Relaxed surfaces of Hf4AlN2 (Cmcm)

Miller indices refer to the conventional cell with roughly a = 3.3 Å, b = 11.2 Å, c = 11.6 Å. A slab's termination, or an adsorbate's site, needn't be the most stable one. Unless it was free, the lattice is the bulk crystal's, which may come from another functional.

A (130) slab (10 Al, 40 Hf and 20 N atoms), relaxed in r2SCAN:
70
Lattice="7.4582 0 0 0 11.4822 0 0 0 26.4691" pbc="T T F"
Al 7.42 8.612 7.162
Hf 2.631 8.612 7.785
Hf 5.291 6.975 7.928
Hf 5.291 10.249 7.928
N 3.14 6.475 8.102
N 3.14 10.749 8.102
N 6.055 0.71 8.478
N 6.055 5.031 8.478
Hf 0.818 5.812 8.466
Hf 0.818 11.411 8.466
Al 1.698 2.871 8.631
Hf 3.918 1.212 8.829
Hf 3.918 4.529 8.829
Hf 6.474 2.871 8.909
Hf 0.445 8.612 10.028
Al 5.198 8.612 10.079
Hf 3.046 6.951 10.311
Hf 3.046 10.272 10.311
N 0.84 6.428 10.537
N 0.84 10.796 10.537
Hf 6.092 0.007 10.804
Hf 6.092 5.734 10.804
N 3.878 0.723 10.998
N 3.878 5.019 10.998
Hf 1.704 1.274 11.222
Hf 1.704 4.468 11.222
Hf 4.337 2.871 11.355
Al 6.976 2.871 11.585
Al 3.015 8.612 12.485
Hf 0.835 6.944 12.678
Hf 5.702 8.612 12.68
Hf 0.835 10.279 12.678
N 6.119 6.441 13.027
N 6.119 10.783 13.027
Hf 3.897 0 13.235
Hf 3.897 5.741 13.235
N 1.675 0.699 13.442
N 1.675 5.042 13.442
Hf 6.959 1.203 13.791
Hf 2.092 2.871 13.789
Hf 6.959 4.538 13.791
Al 4.779 2.871 13.984
Al 0.818 8.612 14.884
Hf 3.456 8.612 15.114
Hf 6.089 7.015 15.247
Hf 6.089 10.209 15.247
N 3.916 6.464 15.471
N 3.916 10.76 15.471
Hf 1.702 5.749 15.665
Hf 1.702 11.475 15.665
N 6.954 0.687 15.932
N 6.954 5.054 15.932
Hf 4.748 1.21 16.158
Hf 4.748 4.531 16.158
Al 2.596 2.871 16.391
Hf 7.348 2.871 16.441
Hf 3.875 6.953 17.64
Hf 1.32 8.612 17.56
Hf 3.875 10.271 17.64
Al 6.096 8.612 17.838
Hf 6.976 0.071 18.004
Hf 6.976 5.67 18.004
N 1.739 6.451 17.991
N 1.739 10.772 17.991
N 4.654 0.734 18.367
N 4.654 5.008 18.367
Hf 2.503 1.234 18.541
Hf 2.503 4.508 18.541
Hf 5.163 2.871 18.684
Al 0.373 2.871 19.307

A (130) slab with AlHf2N2 beyond the crystal's formula (10 Al, 38 Hf and 20 N atoms), relaxed in r2SCAN:
68
Lattice="7.4582 0 0 0 11.4822 0 0 0 26.4691" pbc="T T F"
Al 7.215 8.542 7.414
Hf 2.556 8.499 7.833
Hf 5.219 10.417 7.862
N 3.105 10.784 8.061
N 2.83 6.441 8.228
N 6.075 0.736 8.461
Hf 0.724 5.821 8.536
Hf 0.922 11.38 8.497
Al 1.806 2.965 8.714
Hf 4.054 4.779 8.726
N 6.168 4.912 8.673
Hf 3.918 1.267 8.872
Hf 6.559 2.833 8.96
Al 5.297 8.337 9.594
Hf 0.493 8.654 10.158
Hf 3.188 10.21 10.285
Hf 3.016 6.973 10.384
N 0.904 10.811 10.546
N 0.827 6.416 10.565
Hf 6.112 0.027 10.792
Hf 6.104 5.698 10.842
N 3.893 0.716 11.013
N 3.891 5.031 10.956
Hf 1.722 1.277 11.266
Hf 4.323 2.887 11.324
Hf 1.742 4.453 11.303
Al 6.969 2.855 11.611
Al 2.965 8.632 12.526
Hf 5.651 8.621 12.466
Hf 0.809 6.938 12.695
Hf 0.815 10.302 12.684
N 6.097 6.456 12.989
N 6.084 10.769 12.987
Hf 3.897 0 13.235
Hf 3.897 5.741 13.235
N 1.71 0.713 13.483
N 1.696 5.026 13.48
Hf 6.979 1.18 13.785
Hf 6.985 4.544 13.774
Al 4.829 2.85 13.943
Hf 2.143 2.861 14.003
Al 0.825 8.627 14.858
Hf 3.471 8.595 15.145
Hf 6.052 7.029 15.166
Hf 6.072 10.205 15.203
N 3.903 6.451 15.513
N 3.901 10.767 15.456
Hf 1.69 5.784 15.627
Hf 1.682 11.455 15.677
N 6.89 0.672 15.924
N 6.966 5.066 15.904
Hf 4.778 4.509 16.085
Hf 4.606 1.272 16.184
Hf 7.301 2.828 16.312
Al 2.497 3.146 16.875
Hf 1.235 8.649 17.509
Hf 3.876 10.215 17.597
Hf 3.74 6.703 17.743
N 1.626 6.57 17.796
Al 5.988 8.518 17.755
Hf 7.07 5.661 17.933
Hf 6.872 0.102 17.972
N 1.718 10.746 18.008
N 4.964 5.041 18.241
N 4.689 0.699 18.408
Hf 2.575 1.065 18.607
Hf 5.238 2.983 18.636
Al 0.579 2.94 19.055

A (130) slab with AlHf4 beyond the crystal's formula (10 Al, 40 Hf and 18 N atoms), relaxed in r2SCAN:
68
Lattice="7.4582 0 0 0 11.4822 0 0 0 26.4691" pbc="T T F"
Al 0.045 8.552 7.03
Hf 2.68 8.523 7.76
Hf 5.381 7.004 7.948
Hf 5.446 10.174 7.895
N 3.194 6.474 8.102
N 6.102 0.728 8.504
Al 1.74 2.873 8.526
N 6.089 5.033 8.504
Hf 0.838 5.801 8.455
Hf 0.716 11.465 8.481
Hf 3.965 4.525 8.84
Hf 4.025 1.254 8.869
Hf 6.537 2.899 8.95
Hf 0.428 8.619 9.962
Al 5.167 8.629 10.093
Hf 3.013 10.311 10.247
Hf 3.04 6.927 10.309
N 0.847 6.426 10.53
N 0.811 10.811 10.547
Hf 6.113 5.734 10.822
Hf 6.09 11.48 10.819
N 3.894 0.726 11.03
N 3.9 5.011 11.002
Hf 1.721 1.284 11.197
Hf 1.716 4.449 11.199
Hf 4.355 2.871 11.397
Al 6.992 2.871 11.624
Al 3.024 8.633 12.428
Hf 0.826 10.283 12.649
Hf 0.844 6.94 12.661
Hf 5.712 8.604 12.701
N 6.125 6.44 13.035
N 6.122 10.784 13.044
Hf 3.897 0 13.235
Hf 3.897 5.741 13.235
N 1.672 0.698 13.425
N 1.668 5.042 13.434
Hf 6.968 1.2 13.82
Hf 2.082 2.878 13.768
Hf 6.95 4.542 13.808
Al 4.77 2.849 14.041
Al 0.802 8.611 14.845
Hf 3.439 8.612 15.072
Hf 6.078 7.033 15.27
Hf 6.073 10.198 15.272
N 3.9 10.756 15.439
N 3.894 6.472 15.467
Hf 1.681 5.749 15.647
Hf 1.704 0.002 15.65
N 6.982 0.671 15.922
N 6.947 5.056 15.939
Hf 4.781 1.171 16.222
Hf 4.754 4.555 16.16
Al 2.627 2.853 16.376
Hf 7.366 2.864 16.507
Hf 1.257 8.583 17.519
Hf 3.829 6.958 17.629
Hf 3.769 10.228 17.6
Al 6.054 8.609 17.943
Hf 7.078 0.017 17.988
Hf 6.956 5.681 18.014
N 1.705 6.449 17.965
N 1.692 10.754 17.965
N 4.599 5.008 18.367
Hf 2.412 4.478 18.521
Hf 2.348 1.309 18.574
Hf 5.113 2.959 18.709
Al 0.291 2.93 19.439
